Relaxed structures from a DFT study of these cases:
- C on O's site with added F near the interface of amorphous SiO2 on amorphous InGaZnO4 (model 2)
- C on O's site near the interface of amorphous SiO2 on amorphous InGaZnO4 (model 2)

They can include metastable forms and reference structures, such as a clean host or a free molecule. Learned potentials proposed many of the starting structures, and made any amorphous part.

A periodic cell (CFGa20In20O149Si35Zn20, charge +1), relaxed in HSE06:
246
Lattice="11 0 0 0 11 0 0 0 26.7144" pbc="T T T"
In 0.004 9.049 0.047
In 8.417 5.8 0.13
O 3.511 9.072 0.08
Zn 9.038 1.175 0.216
O 6.99 1.485 0.193
Zn 10.747 3.531 0.603
O 7.225 3.988 0.605
O 6.713 6.929 0.746
Zn 5.892 0.164 0.92
O 6.796 9.485 0.915
O 9.761 10.559 0.983
Ga 2.553 10.531 1.068
Zn 2.697 7.579 1.198
O 9.754 7.834 1.291
Zn 2.37 2.568 1.724
O 3.986 6.275 1.733
O 4.243 0.018 1.769
O 9.551 2.428 1.779
O 1.481 9.178 1.794
O 1.031 4.079 2.017
O 1.662 0.854 2.142
O 9.102 5.351 2.109
In 8.502 9.242 2.234
Zn 10.592 0.744 2.407
Zn 10.726 6.593 2.362
In 7.927 3.447 2.601
In 5.757 6.657 2.604
O 1.509 6.848 2.944
O 3.492 3.33 3.04
In 2.852 5.268 3.182
O 6.635 2.032 3.384
O 7.488 7.648 3.449
Ga 4.585 10.253 3.432
O 8.935 10.805 3.524
Ga 1.684 8.595 3.616
O 6.788 5.088 3.671
O 3.572 8.747 3.736
In 0.082 3.599 3.782
Ga 8.522 6.005 3.838
O 6.371 10.194 3.786
Zn 4.84 2.393 4.015
Zn 1.949 0.824 4.234
O 0.175 1.631 4.207
Ga 7.387 0.675 4.409
O 9.185 4.086 4.4
O 10.08 6.758 4.449
O 3.904 0.605 4.487
O 4.458 6.242 4.466
O 0.969 9.993 4.607
Zn 10.107 0.087 5.094
O 1.537 4.669 5.055
Zn 6.921 8.683 5.104
Ga 5.781 5.142 5.346
Ga 3.735 7.687 5.49
O 8.664 1.368 5.62
O 4.622 3.642 5.604
O 1.82 7.756 5.57
Ga 2.792 3.626 6.027
O 5.065 8.964 5.982
In 0.267 6.336 6.116
O 8.335 9.562 6.11
O 6.221 0.955 6.228
O 2.337 1.833 6.162
O 6.69 6.741 6.168
In 9.041 3.273 6.39
Ga 1.134 9.47 6.448
O 7.08 4.248 6.455
In 4.393 10.991 6.459
O 10.992 10.946 6.87
O 9.577 5.349 7.139
O 3.984 6.682 7.135
Zn 7.923 0.409 7.241
O 2.741 9.862 7.236
Ga 0.865 1.501 7.269
Zn 6.192 2.674 7.252
O 10.885 3.04 7.36
Ga 7.778 5.828 7.359
Zn 5.595 7.74 7.512
O 10.931 8.331 7.493
Ga 9.137 8.869 7.558
O 2.81 4.075 7.801
O 8.098 2.281 8.13
O 1.076 6.122 8.236
Ga 2.94 5.861 8.359
O 8.296 7.472 8.436
O 4.467 0.594 8.513
Zn 3.359 2.394 8.641
Zn 0.047 4.481 8.662
O 8.48 10.183 8.755
O 1.67 1.344 8.902
O 5.492 3.05 9.014
O 7.104 5.433 9.094
O 5.461 8.762 9.062
In 3.56 9.711 9.137
Ga 0.659 7.812 9.296
O 2.599 7.77 9.645
Ga 8.647 2.695 9.805
Ga 5.65 4.645 9.888
Ga 8.713 6.237 9.895
O 3.888 5.46 9.995
Zn 9.952 10.669 9.967
O 9.445 4.439 10.119
In 7.18 9.029 10.128
O 0.548 9.578 10.072
O 10.07 1.594 10.194
In 5.204 1.327 10.388
Ga 0.882 2.026 10.369
O 10.349 7.105 10.415
O 3.539 2.544 10.597
O 1.105 3.897 10.558
O 3.533 10.611 11.022
O 7.424 2.189 11.131
Ga 2.898 4.152 11.247
Ga 3.501 7.122 11.215
O 6.157 10.622 11.236
O 7.855 7.213 11.254
O 8.784 9.843 11.466
O 5.884 4.767 11.703
Zn 10.595 4.363 11.8
O 5.187 7.725 11.816
In 1.59 10.167 11.77
O 1.135 1.179 11.936
O 2.585 5.848 12.248
In 9.545 8.07 12.313
In 7.695 0.462 12.354
O 2.703 8.468 12.415
In 4.587 9.595 12.535
Zn 6.741 3.379 12.684
In 6.605 6.415 12.805
O 3.193 3.457 12.946
F 10.709 6.337 12.934
Zn 1.438 7.262 13.326
O 0.203 9.051 13.343
O 6.08 1.741 13.373
C 10.301 3.483 13.623
In 2.032 1.92 13.668
O 7.8 4.726 13.706
O 8.166 7.533 13.938
O 2.022 10.816 13.952
O 8.488 0.389 14.149
O 0.034 2.652 14.162
In 3.233 5.066 14.212
O 5.34 10.428 14.187
O 5.052 6.228 14.334
Si 5.461 0.951 14.649
Si 0.822 9.958 14.609
Si 8.897 4.125 14.752
O 3.971 1.589 15.013
O 2.018 6.555 15.104
O 10.776 10.95 15.278
O 2.325 3.518 15.363
Si 8.005 7.936 15.52
Si 9.177 10.827 15.457
O 8.107 3.034 15.638
Si 5.064 7.244 15.63
O 3.855 8.306 15.563
O 6.408 8.082 15.723
O 9.787 5.043 15.768
O 1.302 8.949 15.754
O 8.823 9.283 15.761
O 6.275 1.181 16.026
Si 3.445 2.673 16.136
Si 2.39 7.822 16.08
O 4.681 3.666 16.474
Si 7.624 1.844 16.624
O 8.759 0.712 16.738
O 8.425 6.902 16.689
O 4.716 6.275 16.864
Si 9.444 5.756 17.201
O 2.77 1.875 17.319
Si 4.912 4.847 17.564
O 2.425 7.61 17.658
O 7.38 2.428 18.104
O 6.39 4.843 18.124
O 10.612 6.431 18.096
O 8.881 4.624 18.204
O 0.593 0.785 18.35
Si 1.881 1.755 18.645
Si 7.547 3.904 18.73
O 3.839 4.623 18.727
O 1.356 3.176 19.191
Si 2.591 7.905 19.237
O 9.85 9.758 19.275
Si 10.805 0.051 19.566
O 3.056 9.412 19.559
O 2.896 1.063 19.696
Si 10.876 6.603 19.709
O 3.695 6.946 19.892
O 1.177 7.529 19.9
Si 3.822 5.372 20.175
O 9.878 1.137 20.348
O 7.434 3.857 20.325
O 0.088 5.141 20.393
O 9.697 7.433 20.459
Si 2.586 10.674 20.461
Si 1.208 3.982 20.592
Si 9.282 8.989 20.627
O 0.987 10.579 20.581
O 5.212 5.192 20.909
O 2.593 4.729 20.98
O 7.695 9.047 20.984
Si 6.484 4.431 21.505
O 0.934 2.873 21.737
Si 9.373 0.598 21.798
O 9.83 9.996 21.833
O 7.757 0.543 21.892
O 3.242 10.767 21.909
Si 7.223 10.024 22.22
O 5.902 3.174 22.324
O 5.631 9.905 22.28
O 7.276 5.501 22.375
O 10.025 1.526 22.938
Si 4.403 10.651 23.002
Si 0.444 2.284 23.155
O 9.601 5.025 23.425
O 8.804 7.434 23.394
O 4.948 1.062 23.565
Si 8.251 5.918 23.58
Si 5.34 2.611 23.701
O 7.825 9.756 23.708
O 1.377 1.251 24.01
O 3.974 3.356 24.214
O 0.453 3.5 24.199
O 0.945 6.01 24.282
O 3.816 9.832 24.25
Si 8.859 8.705 24.392
Si 10.772 4.912 24.502
O 6.485 2.882 24.823
O 3.25 7.304 24.798
O 10.297 9.208 24.844
O 7.575 5.685 24.995
Si 3.995 8.65 25.32
Si 2.064 6.371 25.387
O 5.586 8.369 25.444
Si 1.208 1.293 25.635
Si 3.47 3.532 25.733
O 8.159 8.237 25.804
O 2.753 4.96 25.929
O 10.241 4.928 26.054
O 10.796 1.857 26.185
O 1.532 10.836 26.245
O 2.385 2.373 26.252
Si 6.369 2.946 26.436
Si 6.734 8.266 26.544
O 1.323 7.166 26.58
O 4.754 3.195 26.711

A periodic cell (CFGa20In20O149Si35Zn20, charge +1), relaxed in HSE06:
246
Lattice="11 0 0 0 11 0 0 0 26.7144" pbc="T T T"
In 10.995 9.052 0.047
In 8.4 5.797 0.124
O 3.505 9.078 0.081
Zn 9.025 1.177 0.213
O 6.976 1.488 0.179
Zn 10.733 3.535 0.605
O 7.213 3.988 0.599
O 6.705 6.932 0.748
Zn 5.882 0.166 0.912
O 6.79 9.489 0.915
O 9.752 10.564 0.979
Ga 2.545 10.536 1.069
Zn 2.692 7.584 1.2
O 9.749 7.84 1.295
Zn 2.357 2.575 1.727
O 3.982 6.281 1.736
O 4.237 0.022 1.769
O 9.536 2.428 1.774
O 1.477 9.183 1.797
O 1.017 4.083 2.019
O 1.654 0.858 2.143
O 9.089 5.354 2.105
In 8.497 9.246 2.235
Zn 10.582 0.749 2.406
Zn 10.72 6.594 2.359
In 7.918 3.45 2.6
In 5.752 6.662 2.609
O 1.505 6.85 2.942
O 3.483 3.335 3.039
In 2.849 5.274 3.186
O 6.629 2.034 3.386
Ga 4.583 10.256 3.431
O 7.483 7.651 3.45
O 8.931 10.809 3.523
Ga 1.683 8.597 3.617
O 6.783 5.089 3.674
O 3.572 8.75 3.739
In 0.078 3.604 3.789
Ga 8.517 6.006 3.837
O 6.368 10.198 3.789
Zn 4.832 2.397 4.015
Zn 1.945 0.828 4.234
O 0.167 1.633 4.207
Ga 7.383 0.679 4.412
O 9.177 4.086 4.4
O 10.078 6.756 4.445
O 3.902 0.607 4.489
O 4.455 6.245 4.471
O 0.966 9.995 4.608
Zn 10.104 0.084 5.094
O 1.534 4.674 5.058
Zn 6.92 8.685 5.105
Ga 5.778 5.138 5.35
Ga 3.735 7.689 5.496
O 8.662 1.366 5.623
O 4.616 3.645 5.599
O 1.819 7.756 5.567
Ga 2.79 3.631 6.028
O 5.07 8.963 5.987
In 0.266 6.339 6.113
O 8.339 9.557 6.107
O 6.222 0.955 6.239
O 2.331 1.839 6.153
O 6.691 6.734 6.17
In 9.038 3.272 6.39
Ga 1.132 9.47 6.447
O 7.073 4.24 6.467
In 4.395 10.989 6.457
O 10.991 10.947 6.871
O 9.576 5.349 7.134
O 3.985 6.69 7.144
Zn 7.929 0.405 7.245
O 2.744 9.851 7.231
Ga 0.863 1.504 7.262
Zn 6.206 2.662 7.284
O 10.888 3.047 7.35
Ga 7.777 5.822 7.363
Zn 5.604 7.738 7.516
O 10.931 8.324 7.487
Ga 9.137 8.863 7.556
O 2.825 4.08 7.803
O 8.108 2.28 8.141
O 1.081 6.119 8.238
Ga 2.948 5.863 8.372
O 8.296 7.467 8.436
O 4.46 0.584 8.51
Zn 3.365 2.397 8.635
Zn 0.037 4.488 8.654
O 8.488 10.179 8.753
O 1.68 1.349 8.887
O 5.505 3.024 9.053
O 7.107 5.426 9.099
O 5.472 8.759 9.07
In 3.563 9.69 9.129
Ga 0.667 7.803 9.291
O 2.613 7.75 9.652
Ga 8.668 2.693 9.815
Ga 5.665 4.632 9.906
Ga 8.715 6.239 9.895
O 3.904 5.449 10.006
Zn 9.973 10.668 9.952
O 9.461 4.446 10.105
In 7.19 9.032 10.137
O 0.573 9.572 10.051
O 10.098 1.592 10.172
In 5.158 1.29 10.404
Ga 0.907 2.033 10.361
O 10.354 7.106 10.412
O 3.511 2.531 10.598
O 1.12 3.902 10.581
O 3.553 10.598 11.017
O 7.487 2.207 11.176
Ga 3.526 7.111 11.226
Ga 2.915 4.15 11.268
O 7.864 7.21 11.259
O 6.171 10.629 11.252
O 8.805 9.845 11.453
O 5.901 4.766 11.719
Zn 10.601 4.383 11.797
O 5.207 7.724 11.832
In 1.605 10.15 11.76
O 1.147 1.159 11.916
O 2.622 5.836 12.273
In 9.563 8.07 12.308
In 7.724 0.47 12.358
O 2.721 8.459 12.416
In 4.6 9.591 12.553
Zn 6.743 3.372 12.702
In 6.62 6.41 12.826
F 10.74 6.334 12.926
O 3.253 3.438 12.957
Zn 1.472 7.238 13.334
O 0.228 9.04 13.323
O 6.112 1.73 13.404
In 2.01 1.919 13.646
C 10.263 3.474 13.594
O 7.761 4.708 13.777
O 8.21 7.497 13.934
O 2.041 10.812 13.941
O 10.961 2.584 14.082
O 8.413 0.18 14.174
In 3.275 5.029 14.244
O 5.29 10.442 14.216
O 5.075 6.246 14.372
Si 0.843 9.947 14.59
Si 5.461 0.958 14.677
Si 8.894 4.094 14.773
O 3.98 1.616 15.037
O 2.069 6.532 15.119
O 10.782 10.938 15.242
O 2.186 3.422 15.293
Si 8.038 7.896 15.515
Si 9.198 10.723 15.464
Si 5.116 7.296 15.639
O 3.877 8.325 15.571
O 8.175 2.948 15.652
O 6.449 8.164 15.658
O 1.32 8.931 15.733
O 9.788 5.007 15.792
O 8.962 9.162 15.81
O 6.271 1.193 16.06
Si 3.369 2.701 16.099
Si 2.418 7.819 16.077
O 4.485 3.876 16.317
Si 7.666 1.771 16.64
O 8.759 0.6 16.739
O 8.342 6.818 16.683
O 4.88 6.394 16.947
Si 9.41 5.722 17.214
O 2.82 1.951 17.371
Si 4.888 4.902 17.524
O 2.45 7.599 17.653
O 6.345 4.628 18.049
O 7.489 2.322 18.142
O 10.567 6.433 18.096
O 8.852 4.605 18.232
O 0.609 0.818 18.35
Si 1.89 1.792 18.666
Si 7.547 3.816 18.732
O 3.805 4.711 18.684
O 1.346 3.208 19.203
Si 2.584 7.932 19.229
O 9.851 9.787 19.267
O 3.039 9.447 19.527
Si 10.806 0.08 19.558
O 2.894 1.095 19.723
Si 10.86 6.628 19.701
O 3.677 6.992 19.931
O 1.156 7.566 19.864
Si 3.819 5.411 20.158
O 9.879 1.163 20.343
O 7.413 3.819 20.325
O 0.095 5.178 20.404
O 9.688 7.461 20.456
Si 2.58 10.691 20.46
Si 1.211 4.015 20.603
Si 9.278 9.019 20.618
O 0.981 10.602 20.578
O 5.23 5.212 20.847
O 2.609 4.746 20.974
O 7.692 9.078 20.975
Si 6.469 4.431 21.488
O 0.938 2.907 21.749
Si 9.373 0.623 21.793
O 9.827 10.021 21.827
O 7.757 0.567 21.897
O 3.234 10.751 21.907
Si 7.225 10.046 22.22
O 5.848 3.199 22.315
O 5.633 9.924 22.283
O 7.272 5.491 22.361
O 10.025 1.549 22.933
Si 4.396 10.656 23.002
Si 0.444 2.304 23.16
O 9.593 5.032 23.426
O 8.781 7.438 23.385
O 4.923 1.076 23.558
Si 8.237 5.918 23.573
Si 5.31 2.626 23.697
O 7.827 9.768 23.706
O 1.372 1.264 24.012
O 3.946 3.367 24.218
O 0.448 3.513 24.211
O 0.933 6.023 24.285
O 3.814 9.838 24.252
Si 8.851 8.705 24.388
Si 10.761 4.924 24.506
O 6.461 2.894 24.813
O 3.241 7.31 24.798
O 10.292 9.198 24.84
O 7.559 5.684 24.986
Si 3.989 8.655 25.321
Si 2.053 6.38 25.39
O 5.579 8.371 25.445
Si 1.197 1.299 25.637
Si 3.452 3.541 25.739
O 8.15 8.238 25.801
O 2.738 4.971 25.938
O 10.228 4.937 26.057
O 10.783 1.861 26.183
O 1.523 10.842 26.245
O 2.37 2.381 26.26
Si 6.354 2.95 26.428
Si 6.727 8.269 26.545
O 1.314 7.177 26.583
O 4.741 3.202 26.71

A periodic cell (CFGa20In20O149Si35Zn20, net moment 1 μB), relaxed in HSE06:
246
Lattice="11 0 0 0 11 0 0 0 26.7144" pbc="T T T"
In 10.992 9.04 0.048
In 8.411 5.817 0.146
O 3.491 9.075 0.06
Zn 9.019 1.164 0.21
O 6.973 1.487 0.168
Zn 10.716 3.525 0.611
O 7.205 3.995 0.599
O 6.694 6.941 0.743
Zn 5.887 0.183 0.942
O 6.787 9.499 0.91
O 9.748 10.549 0.973
Ga 2.538 10.532 1.064
Zn 2.686 7.577 1.196
O 9.73 7.815 1.272
Zn 2.337 2.571 1.734
O 3.982 6.278 1.72
O 4.23 0.013 1.761
O 9.509 2.413 1.751
O 1.466 9.176 1.781
O 0.996 4.067 2.019
O 1.646 0.85 2.131
O 9.082 5.342 2.109
In 8.489 9.238 2.237
Zn 10.569 0.747 2.404
Zn 10.707 6.591 2.374
In 7.907 3.443 2.602
In 5.743 6.659 2.615
O 1.505 6.848 2.911
O 3.506 3.345 2.987
In 2.852 5.274 3.183
O 6.617 2.02 3.372
O 7.482 7.645 3.443
Ga 4.577 10.254 3.428
O 8.916 10.812 3.513
Ga 1.679 8.588 3.611
O 6.772 5.083 3.68
O 3.568 8.747 3.719
In 0.071 3.61 3.81
Ga 8.506 5.993 3.849
O 6.363 10.198 3.782
Zn 4.82 2.4 4.008
Zn 1.933 0.827 4.237
O 0.147 1.628 4.176
Ga 7.37 0.682 4.426
O 9.156 4.082 4.399
O 10.077 6.75 4.426
O 3.901 0.607 4.482
O 4.451 6.25 4.462
O 0.954 9.994 4.584
O 1.531 4.691 5.033
Zn 10.088 0.079 5.083
Zn 6.922 8.676 5.102
Ga 5.763 5.13 5.362
Ga 3.729 7.69 5.492
O 1.814 7.753 5.537
O 8.663 1.377 5.625
O 4.587 3.654 5.562
Ga 2.773 3.645 6.011
O 5.077 8.955 5.968
O 2.292 1.861 6.099
In 0.252 6.343 6.117
O 8.346 9.553 6.088
O 6.236 0.961 6.249
O 6.684 6.725 6.167
In 9.021 3.286 6.404
Ga 1.123 9.472 6.426
In 4.414 10.975 6.445
O 7.033 4.222 6.506
O 10.982 10.947 6.848
O 9.549 5.356 7.116
O 3.986 6.692 7.135
Ga 0.841 1.513 7.238
O 2.748 9.831 7.186
Zn 7.949 0.413 7.252
O 10.899 3.076 7.312
Zn 6.233 2.633 7.385
Ga 7.757 5.822 7.378
Zn 5.6 7.745 7.521
O 10.932 8.321 7.467
Ga 9.139 8.861 7.545
O 2.843 4.089 7.787
O 8.124 2.287 8.177
O 1.079 6.119 8.221
Ga 2.951 5.876 8.374
O 8.287 7.476 8.434
O 4.446 0.59 8.482
Zn 3.384 2.389 8.559
Zn 0.059 4.477 8.668
O 8.52 10.191 8.738
O 1.719 1.308 8.815
O 7.099 5.441 9.12
O 5.46 8.79 9.062
In 3.522 9.688 9.105
O 5.513 2.986 9.168
Ga 0.669 7.805 9.283
O 2.621 7.72 9.63
Ga 8.769 2.69 9.835
Ga 8.723 6.261 9.905
Zn 10.029 10.692 9.919
O 10.233 1.608 10.049
Ga 5.685 4.633 9.951
O 3.908 5.431 10.015
O 0.634 9.585 10.022
O 9.485 4.479 10.097
In 7.202 9.07 10.118
Ga 1.059 2.031 10.332
In 5.012 1.244 10.444
O 10.354 7.145 10.413
O 3.334 2.507 10.545
O 1.1 3.931 10.541
O 3.55 10.606 11.01
Ga 2.882 4.183 11.223
Ga 3.516 7.13 11.223
O 7.776 2.285 11.335
O 7.867 7.23 11.275
O 6.193 10.655 11.261
O 8.859 9.88 11.437
Zn 10.601 4.36 11.788
O 5.914 4.761 11.762
O 5.199 7.705 11.834
In 1.593 10.164 11.78
O 1.144 1.175 11.924
O 2.572 5.871 12.252
In 9.549 8.097 12.319
In 7.776 0.481 12.362
O 2.723 8.487 12.414
In 4.636 9.587 12.529
Zn 6.828 3.377 12.709
In 6.633 6.421 12.836
O 3.246 3.479 12.909
F 10.706 6.349 12.938
Zn 1.434 7.282 13.319
O 6.118 1.733 13.382
O 0.224 9.052 13.361
In 2.063 1.946 13.628
C 10.321 3.486 13.61
O 7.801 4.734 13.812
O 8.189 7.532 13.974
O 2.001 10.856 13.979
O 0.059 2.65 14.141
O 8.305 0.052 14.223
In 3.262 5.103 14.179
O 5.24 10.443 14.226
O 5.067 6.265 14.374
Si 5.456 0.961 14.644
Si 0.813 9.983 14.624
Si 8.933 4.091 14.78
O 3.973 1.646 14.991
O 2.036 6.596 15.098
O 2.331 3.578 15.33
O 10.71 10.942 15.256
Si 9.135 10.688 15.514
O 8.2 2.933 15.64
Si 8.027 7.875 15.566
O 3.874 8.333 15.622
Si 5.089 7.278 15.67
O 9.839 4.974 15.819
O 6.437 8.117 15.757
O 1.318 8.997 15.786
O 8.939 9.136 15.926
O 6.246 1.202 16.039
Si 3.44 2.724 16.106
Si 2.394 7.85 16.086
O 4.678 3.707 16.466
Si 7.629 1.787 16.631
O 8.356 6.762 16.698
O 8.704 0.602 16.773
O 4.781 6.315 16.922
Si 9.443 5.691 17.229
O 2.746 1.927 17.286
Si 4.934 4.862 17.572
O 2.41 7.596 17.664
O 7.4 2.382 18.113
O 6.406 4.795 18.143
O 10.584 6.424 18.116
O 0.586 0.804 18.335
O 8.906 4.561 18.251
Si 1.877 1.776 18.618
Si 7.556 3.852 18.749
O 3.848 4.639 18.727
O 1.351 3.188 19.191
Si 2.581 7.907 19.236
O 9.86 9.764 19.272
Si 10.804 0.068 19.552
O 3.047 9.417 19.55
O 2.903 1.069 19.651
Si 10.869 6.608 19.72
O 3.682 6.956 19.91
O 1.167 7.541 19.904
Si 3.826 5.38 20.176
O 9.87 1.148 20.334
O 7.426 3.812 20.345
O 0.094 5.151 20.411
Si 2.59 10.693 20.438
O 9.694 7.444 20.472
Si 1.212 3.987 20.595
Si 9.285 9.002 20.623
O 0.99 10.609 20.57
O 5.221 5.204 20.903
O 2.602 4.726 20.982
O 7.696 9.063 20.973
Si 6.472 4.413 21.508
O 0.938 2.872 21.734
Si 9.368 0.612 21.786
O 9.831 10.012 21.826
O 7.752 0.554 21.88
O 3.253 10.799 21.881
Si 7.221 10.035 22.211
O 5.858 3.163 22.314
O 5.629 9.914 22.268
O 7.268 5.471 22.387
O 10.015 1.543 22.924
Si 4.396 10.652 22.992
Si 0.439 2.289 23.152
O 9.598 5.033 23.424
O 8.771 7.436 23.383
O 4.941 1.052 23.58
Si 8.241 5.914 23.587
Si 5.317 2.609 23.703
O 7.827 9.768 23.696
O 1.362 1.248 24.002
O 3.947 3.348 24.208
O 0.448 3.505 24.191
O 3.792 9.812 24.215
O 0.94 6.01 24.273
Si 8.845 8.704 24.387
Si 10.765 4.915 24.505
O 6.468 2.9 24.81
O 3.25 7.294 24.787
O 10.289 9.189 24.834
O 7.576 5.687 25.005
Si 3.982 8.649 25.308
Si 2.058 6.37 25.381
O 5.575 8.385 25.434
Si 1.19 1.29 25.631
Si 3.45 3.526 25.732
O 8.138 8.249 25.795
O 2.74 4.958 25.923
O 10.233 4.929 26.052
O 10.775 1.854 26.167
O 2.365 2.371 26.242
O 1.518 10.834 26.233
Si 6.356 2.953 26.428
Si 6.716 8.278 26.544
O 1.316 7.171 26.566
O 4.739 3.19 26.697

A periodic cell (Ga20In20O150Si35Zn20), relaxed in r2SCAN:
245
Lattice="11 0 0 0 11 0 0 0 26.7144" pbc="T T T"
O 7.003 1.372 0.11
In 8.374 5.735 0.06
In 0.054 8.943 0.057
Zn 9.034 1.069 0.209
O 3.553 9.001 0.166
O 7.259 3.886 0.517
Zn 10.691 3.461 0.668
O 6.657 6.846 0.73
O 6.84 9.436 0.908
O 9.783 10.451 0.934
Zn 5.922 0.129 1.007
Ga 2.572 10.466 1.118
Zn 2.713 7.517 1.293
O 9.797 7.705 1.271
Zn 2.33 2.52 1.739
O 3.972 6.16 1.729
O 9.505 2.302 1.775
O 1.486 9.123 1.849
O 4.254 10.983 1.817
O 0.965 4.011 2.095
O 9.042 5.268 2.067
O 1.635 0.796 2.152
In 8.556 9.109 2.211
Zn 10.751 6.421 2.32
Zn 10.586 0.658 2.405
In 7.894 3.39 2.554
In 5.73 6.589 2.618
O 3.528 3.253 2.984
O 1.511 6.771 2.97
In 2.854 5.178 3.237
O 6.585 1.911 3.264
O 7.485 7.573 3.423
Ga 4.569 10.196 3.491
O 8.992 10.725 3.451
O 6.749 4.991 3.668
Ga 1.667 8.516 3.672
O 3.569 8.68 3.746
Ga 8.496 5.919 3.822
O 6.371 10.113 3.771
In 0.089 3.511 3.931
Zn 4.826 2.31 4.024
Ga 7.443 0.573 4.222
Zn 1.92 0.726 4.232
O 0.158 1.515 4.256
O 10.092 6.677 4.349
O 9.127 4.01 4.37
O 3.851 0.551 4.51
O 4.435 6.192 4.474
O 0.912 9.924 4.656
O 1.603 4.585 5.084
Zn 6.888 8.59 5.101
Zn 10.043 10.995 5.16
Ga 5.754 5.099 5.371
O 8.538 1.285 5.538
Ga 3.763 7.636 5.541
O 4.6 3.571 5.591
O 1.843 7.715 5.588
In 0.248 6.326 6.045
O 5.047 8.961 6.018
O 8.375 9.534 5.96
Ga 2.811 3.531 6.133
O 6.688 6.675 6.079
O 2.396 1.711 6.308
O 6.052 0.936 6.385
In 8.891 3.209 6.351
Ga 1.081 9.426 6.501
In 4.222 0.028 6.573
O 6.991 4.205 6.551
O 10.885 3.05 6.984
O 9.507 5.373 7.019
O 10.963 10.926 6.967
Zn 7.77 0.307 7.175
O 4.086 6.603 7.155
Ga 0.82 1.509 7.303
Zn 6.072 2.639 7.337
O 2.671 9.792 7.326
Ga 7.729 5.829 7.428
O 10.828 8.244 7.424
Ga 9.01 8.779 7.474
Zn 5.659 7.786 7.558
O 2.842 4.003 7.898
O 8.047 2.117 8.067
O 1.123 6.045 8.085
Zn 10.94 4.485 8.339
O 7.889 7.563 8.273
Ga 2.988 5.83 8.382
O 4.245 0.564 8.716
O 8.473 10.15 8.662
Zn 3.249 2.374 8.94
O 1.377 1.653 9.053
O 5.371 2.949 9.111
O 7.157 5.213 9.177
Ga 0.652 7.632 9.205
O 5.361 8.749 9.164
In 3.452 9.657 9.286
O 9.604 4.048 9.641
O 2.613 7.63 9.619
Ga 8.589 2.52 9.737
Zn 10.123 10.437 9.669
Ga 5.583 4.571 9.946
O 0.783 9.475 9.895
O 3.865 5.42 10.034
O 10.304 6.774 10.11
In 7.236 8.788 10.112
Ga 8.749 5.652 10.203
In 5.326 1.175 10.497
O 9.846 1.292 10.451
Ga 0.564 2.116 10.622
O 3.551 2.568 10.939
O 7.335 2.043 11.067
O 1.006 3.883 11.071
O 7.904 7.028 11.157
Ga 3.585 7.143 11.233
O 9.115 9.485 11.212
O 6.416 10.453 11.333
O 3.68 10.787 11.3
Ga 2.831 4.219 11.509
O 5.681 4.687 11.769
In 1.544 10.058 11.806
In 8.295 0.269 11.939
O 8.879 4.507 11.92
O 5.27 7.715 11.898
O 1.138 1.083 11.993
In 9.811 7.69 12.202
O 2.676 5.926 12.332
Zn 10.793 4.658 12.397
O 2.83 8.497 12.372
Zn 6.686 3.229 12.572
In 6.674 6.32 12.729
In 4.779 9.607 12.731
In 3.039 1.6 12.821
O 5.386 1.858 13.076
O 8.015 4.563 13.137
O 2.982 3.59 13.332
Zn 1.235 7.34 13.289
O 0.548 9.306 13.54
O 8.178 7.465 13.747
O 8.821 0.152 13.838
O 2.49 10.967 13.984
O 0.082 4.448 14.195
In 3.392 5.327 14.276
O 5.5 10.632 14.381
O 5.356 6.169 14.487
Si 5.506 1.224 14.596
Si 1.251 10.228 14.707
O 2.197 6.846 15.069
Si 9.459 10.622 15.201
O 0.027 0.066 15.339
O 4.07 1.782 15.276
O 6.81 1.912 15.338
Si 8.42 7.708 15.325
O 9.499 2.639 15.457
Si 10.888 3.548 15.477
O 9.301 9.037 15.499
O 1.376 2.752 15.627
O 4.307 8.256 15.724
Si 5.484 7.144 15.814
O 1.86 9.325 15.907
O 9.218 6.509 16.049
O 6.923 7.813 15.982
Si 2.927 2.621 16.081
Si 2.732 8.005 16.106
Si 8.241 1.875 16.192
O 3.645 4.156 16.21
O 8.661 0.342 16.414
O 10.683 4.455 16.826
O 5.116 6.19 17.065
Si 9.634 5.59 17.308
Si 4.609 4.722 17.459
O 2.887 2.017 17.554
O 8.018 2.436 17.696
O 5.883 3.799 17.723
O 2.641 7.591 17.661
O 8.261 5.003 17.951
Si 7.37 3.732 18.39
O 10.355 6.471 18.443
O 0.601 0.893 18.482
Si 1.905 1.844 18.811
O 3.683 4.767 18.753
Si 2.663 7.948 19.239
O 1.373 3.266 19.351
O 9.849 9.813 19.408
O 3.048 9.491 19.514
Si 10.801 0.119 19.672
O 2.883 1.127 19.886
Si 10.905 6.668 19.941
O 1.237 7.566 19.869
O 7.256 3.653 20.007
O 3.744 7.048 20.02
Si 3.862 5.457 20.215
O 9.872 1.193 20.478
Si 2.578 10.672 20.522
O 0.174 5.222 20.642
O 0.98 10.586 20.662
Si 1.295 4.054 20.764
O 5.326 5.229 20.787
O 9.852 7.546 20.799
Si 9.341 9.069 20.798
O 2.706 4.783 21.117
O 7.742 9.098 21.104
Si 6.522 4.297 21.314
Si 9.37 0.671 21.94
O 1.025 2.901 21.869
O 9.861 10.088 21.999
O 3.236 10.606 21.965
O 7.752 0.572 22.08
O 5.838 3.136 22.214
O 7.496 5.226 22.181
O 5.656 9.854 22.416
Si 7.245 10.026 22.363
O 10.025 1.631 23.053
Si 4.387 10.597 23.07
Si 0.495 2.294 23.261
O 9.71 4.966 23.444
O 8.707 7.327 23.359
O 4.885 1.056 23.524
Si 8.285 5.757 23.494
Si 5.318 2.597 23.629
O 7.864 9.692 23.831
O 1.389 1.184 24.055
O 3.97 3.349 24.195
O 0.57 3.483 24.337
O 0.99 5.998 24.335
Si 8.865 8.546 24.415
O 3.799 9.839 24.358
Si 10.834 4.886 24.571
O 6.494 2.809 24.732
O 10.335 8.974 24.839
O 7.554 5.498 24.883
O 3.29 7.268 24.852
Si 2.117 6.321 25.447
O 5.613 8.361 25.437
Si 4.015 8.622 25.386
Si 1.227 1.216 25.686
Si 3.488 3.464 25.736
O 8.166 8.041 25.825
O 2.784 4.897 25.972
O 10.255 4.892 26.104
O 10.812 1.784 26.228
O 2.41 2.301 26.28
O 1.558 10.748 26.274
Si 6.397 2.843 26.353
O 1.367 7.099 26.647
Si 6.734 8.204 26.56
O 4.793 3.097 26.667
